Relaxed structures from a DFT study of the reaction SiH2* → SiH* + H* (decomposition of an adsorbed fragment; the group's H moves to a surface Ge atom that is two bonds from its site) bridging the two atoms of one dimer (Ge and Sn) on otherwise clean Ge(001)-2×1

They can include metastable forms and reference structures, such as a clean host or a free molecule. Learned potentials proposed many of the starting structures, and made any amorphous part.

A slab (Ge111H34SiSn), relaxed in r2SCAN+rVV10 with the first 64 atoms held:
147
Lattice="16.001 0 0 0 16.001 0 0 0 25" pbc="T T F"
H 2 0.829 6
H 6 0.829 6
H 10.001 0.829 6
H 14.001 0.829 6
H 2 3.171 6
H 6 3.171 6
H 10.001 3.171 6
H 14.001 3.171 6
H 2 4.829 6
H 6 4.829 6
H 10.001 4.829 6
H 14.001 4.829 6
H 2 7.171 6
H 6 7.171 6
H 10.001 7.171 6
H 14.001 7.171 6
H 2 8.83 6
H 6 8.83 6
H 10.001 8.83 6
H 14.001 8.83 6
H 2 11.172 6
H 6 11.172 6
H 10.001 11.172 6
H 14.001 11.172 6
H 2 12.83 6
H 6 12.83 6
H 10.001 12.83 6
H 14.001 12.83 6
H 2 15.172 6
H 6 15.172 6
H 10.001 15.172 6
H 14.001 15.172 6
Ge 2 2 7
Ge 6 2 7
Ge 10.001 2 7
Ge 14.001 2 7
Ge 2 6 7
Ge 6 6 7
Ge 10.001 6 7
Ge 14.001 6 7
Ge 2 10.001 7
Ge 6 10.001 7
Ge 10.001 10.001 7
Ge 14.001 10.001 7
Ge 2 14.001 7
Ge 6 14.001 7
Ge 10.001 14.001 7
Ge 14.001 14.001 7
Ge 0 2 8.414
Ge 4 2 8.414
Ge 8.001 2 8.414
Ge 12.001 2 8.414
Ge 0 6 8.414
Ge 4 6 8.414
Ge 8.001 6 8.414
Ge 12.001 6 8.414
Ge 0 10.001 8.414
Ge 4 10.001 8.414
Ge 8.001 10.001 8.414
Ge 12.001 10.001 8.414
Ge 0 14.001 8.414
Ge 4 14.001 8.414
Ge 8.001 14.001 8.414
Ge 12.001 14.001 8.414
Ge 4.052 0.002 9.82
Ge 7.978 0.003 9.818
Ge 15.979 0.001 9.822
Ge 4.01 3.999 9.826
Ge 7.945 4.002 9.832
Ge 11.997 4.002 9.835
Ge 15.936 3.997 9.818
Ge 4.058 7.999 9.817
Ge 7.994 8.002 9.825
Ge 12.071 7.994 9.822
Ge 15.983 8.003 9.829
Ge 4.012 12.002 9.819
Ge 7.967 11.996 9.83
Ge 12.035 12.006 9.817
Ge 15.944 12.002 9.823
Ge 12.051 15.998 9.829
Ge 2.023 0.003 11.142
Ge 10.008 -0.001 11.146
Ge 1.962 4.001 11.143
Ge 2.033 8.001 11.143
Ge 10.039 7.981 11.143
Ge 1.974 12 11.147
Ge 9.959 4.03 11.19
Ge 10.007 12.003 11.154
Ge 6.021 0.014 11.318
Ge 5.97 3.999 11.327
Ge 13.971 3.992 11.316
Ge 6.024 7.989 11.313
Ge 14.03 8.001 11.342
Ge 5.981 12.001 11.305
Ge 13.984 12.007 11.332
Ge 14.025 15.999 11.329
Ge 1.994 2.001 12.534
Ge 10.002 1.996 12.546
Ge 1.99 6.002 12.533
Ge 2.025 10 12.538
Ge 10.218 9.981 12.488
Ge 1.988 14.005 12.531
Ge 10.02 14.005 12.533
Ge 9.967 6.034 12.598
Ge 5.994 2.002 12.794
Ge 13.994 1.998 12.787
Ge 5.984 5.998 12.787
Ge 13.991 5.98 12.776
Ge 5.975 10.001 12.754
Ge 14.015 10.011 12.798
Ge 5.953 14.004 12.757
Ge 13.983 14.01 12.795
Ge 8.196 9.99 13.849
Ge 11.918 1.849 14.145
Ge 3.906 1.871 14.128
Ge 0.079 2.126 14.127
Ge 8.081 2.15 14.138
Ge 0.073 5.865 14.123
Ge 3.902 6.127 14.121
Ge 11.93 6.09 14.136
Ge 0.105 10.127 14.121
Ge 0.075 13.869 14.126
Ge 8.04 13.993 14.083
Ge 3.895 14.135 14.127
Ge 11.884 14.121 14.114
Ge 8.04 5.907 14.159
Ge 3.928 9.865 14.154
Ge 11.975 9.916 14.195
Ge 3.005 4 14.913
Ge 11.003 3.978 14.876
Ge 0.982 7.991 14.913
Ge 3.017 12 14.917
Ge 0.978 15.998 14.914
Ge 9.036 0.056 14.967
Ge 8.777 8.003 15.235
Ge 8.834 11.977 15.241
Ge 11.35 12.036 15.259
Ge 3.372 0.003 15.746
Ge 0.616 3.999 15.739
Ge 8.627 4.02 15.743
Ge 0.627 11.997 15.738
Ge 3.377 7.984 15.752
Ge 11.427 15.977 15.753
Sn 11.443 7.985 16.035
Si 8.314 10.03 16.611
H 11.719 12.057 16.755
H 9.798 10.03 16.962
